Relaxed structures: amorphous Ti86Ba8Zr6 oxide

A learned potential made each cell by melting and quenching, and DFT then relaxed it at 0 K.

A cell of the glass, with its volume free (Ba3O65Ti29Zr2), relaxed in r2SCAN+rVV10:
99
Lattice="10.6022 0 0 0 10.6022 0 0 0 10.6022" pbc="T T T"
Ti 0.812 9.69 0.013
O 5.159 3.646 0.081
O 2.763 3.034 0.22
O 10.316 0.777 0.338
O 7.624 7.275 0.489
O 7.768 4.486 0.836
O 0.059 3.502 0.972
Ti 2.934 7.253 1.002
O 3.022 5.368 1.102
O 4.904 0.958 1.204
O 10.135 6.429 1.286
O 7.716 0.001 1.5
O 4.292 8.166 1.592
Ti 6.229 4.047 1.745
Ti 9.068 3.497 1.825
O 0.327 9.541 1.812
Ti 9.431 0.261 2.019
Ti 2.8 3.733 2.047
O 7.002 2.547 2.256
O 2.327 1.889 2.404
Ti 6.281 0.74 2.535
O 1.813 7.297 2.59
O 9.472 1.885 2.688
O 4.383 3.959 2.859
Ti 0.332 6.089 2.863
O 5.948 9.513 2.982
O 1.511 4.509 3.069
Ba 7.672 7.412 3.096
O 9.309 4.716 3.162
O 6.495 5.107 3.236
O 2.927 9.805 3.283
Ti 4.449 8.721 3.478
Zr 0.954 9.051 3.722
Ti 2.971 1.092 3.804
O 4.862 6.982 3.839
O 10.152 7.47 3.832
O 9.388 9.925 3.814
O 4.898 1.36 3.876
O 7.254 0.763 4.269
Ti 4.974 5.267 4.392
O 1.183 0.39 4.485
O 2.632 2.552 4.996
O 0.034 3.044 5.027
Ti 1.738 4.298 5.027
O 3.189 5.383 5.023
O 0.341 5.52 5.013
O 7.356 3.248 5.193
Zr 9.002 4.319 5.224
Ti 8.338 10.191 5.345
Ti 6.095 1.847 5.387
O 4.442 9.168 5.387
O 1.43 8.107 5.475
O 7.317 8.631 5.569
Ti 0.437 1.457 5.758
O 4.904 3.509 5.754
O 8.573 6.28 5.794
Ti 10.472 7.198 5.923
O 5.842 5.949 6.051
O 9.459 0.819 6.276
O 4.515 1.177 6.428
O 9.658 8.867 6.457
O 6.809 0.44 6.657
Ti 5.167 9.884 6.798
Ti 3.406 2.663 6.902
O 1.847 4.032 6.924
Ti 7.246 7.254 6.917
O 1.821 1.319 7.002
Ti 5.822 4.435 7.212
Ba 3.159 7.12 7.229
O 9.44 3.974 7.266
O 0.45 6.448 7.453
O 6.799 2.929 7.651
O 5.84 8.318 7.658
O 3.692 9.736 8.043
O 4.237 4.33 8.095
O 7.053 5.424 8.23
Ti 0.6 4.677 8.282
Ti 9.544 9.164 8.298
Ti 2.364 0.287 8.445
O 8.409 7.588 8.358
Ti 7.332 1.304 8.53
O 3.5 1.902 8.649
O 0.717 9.942 8.554
Ti 8.327 4.088 8.709
O 8.272 10.313 8.741
O 0.607 2.855 9.007
O 1.968 5.276 9.271
O 5.814 0.965 9.388
O 9.627 5.199 9.454
O 8.328 2.45 9.556
Ti 3.655 4.94 9.922
O 4.189 6.616 9.907
O 9.976 8.514 10.075
O 2.164 0.518 10.308
Ba 5.909 8.951 10.263
Ti 4.446 1.951 10.369
Ti 9.124 6.855 10.368
O 2.065 8.374 10.49
Ti 0.928 2.218 10.589

A cell of the glass, with its volume free (Ba3O67Ti30Zr2), relaxed in r2SCAN+rVV10:
102
Lattice="10.5885 0 0 0 10.5885 0 0 0 10.5885" pbc="T T T"
Ti 5.343 0.674 0.125
O 3.622 1.74 0.341
O 6.085 4.826 0.375
Ti 3.42 8.187 0.425
O 7.29 6.945 0.662
O 4.358 9.757 0.661
O 5.618 2.483 1.017
O 8.732 3.556 0.98
O 6.835 0.338 1.131
O 1.435 6.319 1.162
O 10.286 9.866 1.243
Ti 0.189 7.858 1.361
O 1.494 1.939 1.48
Ti 7.5 2.222 1.502
O 3.424 4.261 1.532
Ti 7.74 5.35 1.525
O 1.915 8.779 1.528
Ti 1.219 0.039 1.741
O 4.191 7.151 1.731
O 9.454 5.81 2.118
Zr 3.683 2.277 2.343
O 8.676 1.574 2.717
O 7.048 3.758 2.671
Ti 3.487 5.719 2.711
Ba 6.275 8.723 2.697
Ba 0.057 3.598 2.835
O 9.735 8.146 2.831
O 2.825 0.4 2.998
O 7.193 6.252 3.09
O 5.198 1.463 3.359
O 0.383 0.751 3.583
O 4.78 5.117 3.738
O 1.901 5.46 3.667
Ti 9.035 6.759 3.771
O 2.531 2.852 4.104
Ti 6.567 4.626 4.197
Ti 9.054 0.833 4.402
O 7.32 0.233 4.562
Ti 1.957 0.785 4.571
O 3.135 7.384 4.583
O 8.596 4.889 4.687
O 7.956 7.843 4.807
Ti 5.601 0.72 4.947
O 4.884 9.532 4.909
O 10.582 7.196 5.083
O 6.088 3.269 5.266
Ti 1.645 6.337 5.255
O 1.876 9.728 5.371
O 9.352 2.251 5.514
O 9.782 10.09 5.51
O 3.688 1.111 5.615
O 0.612 4.47 5.575
Ti 3.47 8.703 5.735
Ti 2.272 3.47 5.813
O 6.306 5.704 6.088
O 1.287 1.98 6.223
Ti 9.484 4.167 6.166
Ti 0.112 8.807 6.31
O 2.63 5.412 6.619
Zr 7.667 7.198 6.635
O 3.917 3.323 6.836
O 1.753 7.776 6.812
O 5.862 1.097 6.852
Ti 5.693 4.216 6.957
O 9.164 5.703 7.097
O 4.24 7.614 7.22
O 6.658 8.851 7.165
Ti 10.248 1.446 7.4
Ti 4.068 1.474 7.353
O 9.516 8.1 7.538
O 7.249 3.387 7.565
O 3.77 10.052 7.641
O 8.569 0.813 7.653
O 9.877 3.268 7.82
O 0.549 10.218 7.752
Ti 2.787 6.732 8.038
Ti 7.054 1.729 8.245
Ti 5.297 9.036 8.238
O 2.574 1.435 8.5
O 5.297 4.921 8.672
O 7.562 6.844 8.719
Ti 2.083 10.164 8.734
O 0.979 5.973 8.834
Ti 9.698 6.475 8.842
O 5.237 2.239 9.04
O 6.119 10.498 9.185
O 10.581 1.642 9.348
O 2.489 8.439 9.297
O 2.898 3.735 9.655
O 9.053 5.033 9.663
O 5.213 7.928 9.721
Ti 9.489 3.24 9.814
O 3.331 6.259 9.815
Ti 6.23 6.368 9.828
Ba 8.696 9.802 9.797
O 7.916 2 9.949
Ti 1.802 2.161 10.189
Ti 4.741 3.645 10.225
O 9.983 7.63 10.318
O 1.714 0.128 10.415
Ti 1.826 5.237 10.353
O 0.614 3.731 10.558

A cell of the glass, with its volume free (Ba3O65Ti29Zr2), relaxed in r2SCAN+rVV10:
99
Lattice="10.6696 0 0 0 10.6696 0 0 0 10.6696" pbc="T T T"
O 6.237 2.137 0.099
O 9.555 7.137 0.311
O 9.201 0.859 0.388
Ti 7.11 3.667 0.352
O 1.296 0.01 0.58
O 3.489 2.136 0.636
Ba 6.419 7.28 0.634
Ti 2.807 8.793 0.787
Ti 5.059 0.979 1.106
O 3.964 7.65 1.313
Ti 0.259 7.08 1.53
Ti 2.241 1.248 1.57
O 6.862 0.172 1.679
O 6.253 4.727 1.656
O 3.568 10.487 1.691
Ti 9.482 1.865 1.906
O 8.357 3.292 1.857
O 0.939 5.454 1.94
Ba 3.503 4.71 2.048
O 1.425 8.482 2.176
O 0.575 2.139 2.363
O 5.329 1.78 2.757
O 7.726 8.514 2.775
O 9.986 6.807 3.149
O 8.942 0.765 3.306
O 2.917 1.784 3.288
Ti 7.015 4.573 3.384
Ti 7.368 10.168 3.351
O 7.668 6.124 3.746
Ti 0.513 5.374 3.862
O 0.964 0.147 3.985
O 1.722 3.98 4.08
O 5.319 5.014 4.138
Ti 4.46 1.008 4.176
O 1.845 6.688 4.206
Ti 8.714 7.736 4.247
Zr 1.793 8.876 4.167
O 5.755 10.198 4.217
Ti 1.389 2.207 4.291
O 9.729 4.307 4.393
O 10.396 8.788 4.375
O 3.44 10.049 4.62
O 7.377 3.253 4.667
Ti 9.963 10.557 4.798
O 8.285 9.581 4.952
O 3.898 7.496 5.301
O 10.416 1.97 5.373
Ti 8.902 3.201 5.554
Ti 5.161 6.041 5.608
O 6.217 7.782 5.646
O 5.087 1.709 5.689
Ti 4.793 9.179 5.697
O 2.265 1.74 5.862
O 8.821 6.994 6.011
O 0.626 5.681 6.12
Ti 2.339 6.544 6.117
O 1.587 8.374 6.146
O 8.093 1.218 6.317
O 3.662 5.241 6.351
O 10.539 10.434 6.634
O 6.011 9.977 6.923
Ti 0.903 1.526 7.049
O 6.37 5.769 7.041
O 8.987 4.27 7.143
Ti 6.166 1.305 7.158
Ti 9.877 6.09 7.193
O 3.609 9.43 7.201
Ti 7.057 7.731 7.348
Ti 8.822 0.132 7.565
O 6.438 3.107 7.654
O 1.029 3.169 7.758
O 8.387 8.979 7.778
O 2.494 6.963 8.024
Zr 1.643 9.021 8.05
O 0.02 7.528 8.164
O 4.81 0.974 8.345
Ti 7.245 4.6 8.27
O 9.885 1.546 8.364
Ba 3.717 3.317 8.397
O 1.639 0.531 8.486
O 8.268 6.579 8.554
O 5.819 8.102 8.633
O 7.441 0.639 8.746
Ti 4.798 9.758 8.66
O 0.091 5.188 9.004
Ti 10.282 3.402 9.059
O 10.417 9.657 9.289
Ti 1.676 6.105 9.444
Ti 9.301 8.058 9.39
O 3.173 9.224 9.614
O 8.475 3.735 9.68
O 6.23 4.841 9.764
Ti 0.276 0.658 9.895
O 2.81 5.003 10.119
O 0.458 2.549 10.39
O 8.017 9.102 10.358
O 5.52 10.247 10.44
Ti 7.437 0.083 10.519
O 1.482 7.508 10.619

A cell of the glass, with its volume free (Ba3O65Ti29Zr2), relaxed in r2SCAN+rVV10:
99
Lattice="10.5867 0 0 0 10.5867 0 0 0 10.5867" pbc="T T T"
O 5.716 0.566 0.234
O 0.188 8.163 0.201
O 1.95 4.754 0.281
Ti 1.449 6.665 0.308
O 3.238 9.927 0.293
O 7.862 4.116 0.421
Ti 6.297 2.3 0.482
Ti 1.765 0.513 0.716
O 8.027 1.635 0.74
O 4.499 3.294 0.718
Ti 7.251 5.733 0.849
Ti 9.535 9.356 0.987
O 10.291 3.132 1.054
Ti 6.062 9.441 1.056
O 2.103 2.277 1.18
O 5.042 7.808 1.175
O 10.511 0.193 1.511
O 0.33 5.802 1.823
O 2.553 7.176 1.828
O 7.755 9.521 1.788
Ti 1.198 3.913 1.862
Ti 3.443 8.85 1.984
O 6.257 2.616 2.312
O 5.836 5.262 2.269
O 1.995 9.901 2.36
O 4.984 9.951 2.438
Ti 4.758 3.723 2.489
O 2.991 4.61 2.644
O 8.154 6.131 2.565
O 9.819 8.421 2.804
Ti 9.834 6.566 3.085
Ba 8.714 2.511 3.198
O 0.475 3.806 3.539
Ti 3.206 6.295 3.458
Ti 0.589 10.337 3.587
O 6.595 8.002 3.673
O 3.724 8.205 3.785
O 4.223 2.564 3.897
Ti 8.029 9.262 3.856
O 1.415 1.307 3.989
Ti 6.504 6.062 3.95
O 9.454 0.172 4.101
O 4.728 5.87 4.448
Ti 5.147 9.389 4.448
O 6.756 10.443 4.403
O 1.749 6.32 4.494
O 7.356 4.443 4.583
O 9.762 5.784 4.74
Ti 2.956 1.734 4.851
O 3.985 0.109 4.977
Ti 0.887 4.712 5.106
O 0.947 9.412 5.116
O 2.349 3.598 5.334
O 8.833 8.624 5.357
O 7.318 6.596 5.619
Ba 6.005 1.876 5.917
Ti 8.336 4.98 6.12
O 5.384 8.528 6.099
Ti 10.014 9.739 6.172
O 10.289 3.888 6.344
O 8.066 3.084 6.607
Ba 2.64 7.905 6.65
O 8.561 0.369 6.777
O 3.228 1.909 6.784
O 0.403 1.107 6.941
O 4.862 4.07 6.853
O 1.782 5.352 7.002
Ti 3.063 3.817 7.129
Ti 6.467 7.375 7.054
Ti 9.43 2.188 7.386
O 9.538 6.087 7.441
O 10.495 8.832 7.647
O 7.13 5.404 7.662
O 7.709 8.41 7.922
Ti 0.256 4.908 8.029
O 2.878 10.148 7.962
O 6.154 0.33 8.075
Ti 1.857 1.115 8.12
O 4.983 6.81 8.069
Ti 7.841 10.383 8.378
O 1.716 3.173 8.466
Ti 5.699 4.594 8.495
O 9.751 3.554 8.78
O 3.772 4.498 8.948
O 8.725 1.417 8.953
Zr 9.465 7.609 8.994
Zr 4.456 10.53 9.168
O 6.23 3.052 9.273
O 0.355 6.127 9.418
O 3.413 1.636 9.464
O 0.966 0.656 9.694
O 5.577 8.867 9.719
O 2.884 7.21 9.835
Ti 4.709 7.184 9.913
O 8.771 9.542 9.889
Ti 2.978 3.366 10.103
O 5.76 5.675 10.228
Ti 9.066 2.8 10.387
O 8.201 6.929 10.494

A cell of the glass, with its volume free (Ba3O65Ti29Zr2), relaxed in r2SCAN+rVV10:
99
Lattice="10.5701 0 0 0 10.5701 0 0 0 10.5701" pbc="T T T"
O 2.684 10.408 0.123
O 0.79 6.638 0.322
O 8.491 2.582 0.366
O 3.083 5.372 0.519
O 7.812 5.176 0.683
Ti 1.17 5.113 0.952
O 8.972 7.752 0.994
Ti 6.043 10.433 1.025
O 9.694 0.259 1.347
Ti 2.967 1.139 1.367
O 4.869 3.88 1.395
O 1.321 1.844 1.64
Ti 7.546 6.824 1.575
O 5.026 9.072 1.565
O 5.043 1.308 1.651
Ba 0.882 8.863 1.675
Ti 8.419 3.859 1.777
O 10.255 4.307 1.87
O 5.512 6.372 1.981
Ti 3.919 5.332 2.14
O 7.223 0.087 2.508
O 2.195 4.464 2.808
O 3.016 10.374 2.779
Ti 5.326 2.783 2.925
O 7.031 8.122 2.939
Ti 9.01 0.578 2.957
O 9.09 2.413 3
Ti 5.127 7.904 2.999
O 6.944 3.724 3.059
O 3.315 7.114 3.122
Zr 0.531 2.812 3.156
O 8.238 5.823 3.187
O 3.482 2.235 3.386
O 0.603 6.712 3.503
O 4.643 4.48 3.844
O 0.139 0.76 3.918
O 9.208 9.279 3.864
Ti 4.086 0.443 4.065
O 5.707 1.609 4.342
Ti 7.274 9.508 4.27
Ti 9.719 6.093 4.419
O 5.255 9.388 4.371
Ti 3.016 4.007 4.649
O 10.171 4.362 4.643
Ti 6.73 5.295 4.564
Ti 2.166 7.202 4.591
O 1.359 8.913 4.643
O 5.613 6.755 4.685
O 7.977 0.581 4.924
O 1.469 2.801 5.012
Ti 10.528 9.877 5.113
O 2.297 5.468 5.415
O 3.162 0.317 5.553
Ti 7.103 2.075 5.721
O 6.518 3.886 5.739
O 8.03 6.078 5.708
O 7.227 8.554 5.8
O 10.211 7.155 5.915
O 3.399 7.769 5.942
O 3.749 2.993 6.095
Ti 5.171 8.111 6.195
Ti 2.157 1.622 6.334
O 8.748 2.646 6.438
Ti 10.343 3.51 6.356
O 0.619 0.627 6.488
Ti 8.614 7.622 6.803
O 9.664 9.345 6.827
O 6.09 1.44 7.127
O 10.09 4.803 7.421
O 5.806 6.878 7.417
O 1.249 2.898 7.491
O 5.048 9.516 7.464
Ti 4.509 2.537 7.728
O 3.184 1.274 8.059
Ti 0.154 10.223 8.122
Ba 1.51 6.36 8.209
O 1.659 9.282 8.196
O 7.462 8.942 8.265
O 3.349 3.902 8.545
Ti 6.737 10.568 8.525
O 8.294 1.039 8.567
O 8.955 7.022 8.556
Ba 7.866 4.295 8.673
Zr 3.526 9.785 8.929
O 5.59 2.912 9.201
Ti 5.472 7.15 9.193
O 0.323 1.281 9.342
Ti 1.69 2.651 9.301
O 3.809 7.838 9.393
O 9.899 9.525 9.634
O 5.433 5.457 9.654
O 5.292 0.068 9.762
Ti 8.476 8.337 9.827
O 0.89 4.091 9.973
Ti 4.395 3.979 10.119
Ti 9.133 0.981 10.244
O 7.598 10.245 10.45
O 3.134 2.493 10.543
O 6.764 7.635 10.473
